Relaxed crystal structures

MnZn15 (P-6m2), relaxed in r2SCAN:
{"group": "P-6m2", "cell": {"a": 5.502, "c": 8.575}, "sites": [["Mn", "1a", 0, 0, 0], ["Zn", "1b", 0, 0, 0.5], ["Zn", "2h", "1/3", "2/3", 0.2492], ["Zn", "3j", 0.5015, 0.4985, 0], ["Zn", "3k", 0.5, 0.5, 0.5], ["Zn", "6n", 0.8347, 0.1653, 0.2497]]}

MnZn2 (I41/amd), relaxed in r2SCAN:
{"group": "I4_1/amd", "origin": 2, "cell": {"a": 3.845, "c": 22.577}, "sites": [["Mn", "8e", 0, 0.25, 0.2939], ["Zn", "8e", 0, 0.25, 0.126], ["Zn", "8e", 0, 0.25, 0.7903]]}

LiMnZn6 (P4/mmm), relaxed in r2SCAN:
{"group": "P4/mmm", "cell": {"a": 3.782, "c": 7.782}, "sites": [["Li", "1a", 0, 0, 0], ["Mn", "1b", 0, 0, 0.5], ["Zn", "1c", 0.5, 0.5, 0], ["Zn", "1d", 0.5, 0.5, 0.5], ["Zn", "4i", 0, 0.5, 0.249]]}

UMnZn2 (P21/m), relaxed in r2SCAN:
{"group": "P2_1/m", "cell": {"a": 4.663, "b": 6.195, "c": 4.762, "beta": 109.34}, "sites": [["U", "2e", 0.0346, 0.25, 0.1072], ["Mn", "2e", 0.8998, 0.25, 0.6626], ["Zn", "4f", 0.4031, 0.0473, 0.7146]]}

MnZn (Fd-3m), relaxed in r2SCAN:
{"group": "Fd-3m", "origin": 1, "cell": {"a": 6.06}, "sites": [["Mn", "8a", 0, 0, 0], ["Zn", "8b", 0.5, 0.5, 0.5]]}

Mn3Zn5 (Cmmm), relaxed in r2SCAN:
{"group": "Cmmm", "cell": {"a": 7.604, "b": 7.902, "c": 3.749}, "sites": [["Mn", "2a", 0, 0, 0], ["Mn", "4j", 0, 0.2543, 0.5], ["Zn", "2b", 0.5, 0, 0], ["Zn", "4e", 0.25, 0.25, 0], ["Zn", "4h", 0.246, 0, 0.5]]}

MnZn5 (Cmmm), relaxed in r2SCAN:
{"group": "Cmmm", "cell": {"a": 3.804, "b": 11.488, "c": 3.83}, "sites": [["Mn", "2a", 0, 0, 0], ["Zn", "2c", 0.5, 0, 0.5], ["Zn", "4i", 0, 0.3305, 0], ["Zn", "4j", 0, 0.1644, 0.5]]}

Mn2Zn5Ga (Pbam), relaxed in r2SCAN:
{"group": "Pbam", "cell": {"a": 5.498, "b": 10.743, "c": 3.79}, "sites": [["Mn", "4g", 0.2392, 0.3752, 0], ["Zn", "2b", 0, 0, 0.5], ["Zn", "4g", 0.2382, 0.1262, 0], ["Zn", "4h", 0.0091, 0.7517, 0.5], ["Ga", "2d", 0, 0.5, 0.5]]}

MnZn2Ga (P4/mmm), relaxed in r2SCAN:
{"group": "P4/mmm", "cell": {"a": 3.781, "c": 3.911}, "sites": [["Mn", "1a", 0, 0, 0], ["Zn", "2e", 0, 0.5, 0.5], ["Ga", "1c", 0.5, 0.5, 0]]}
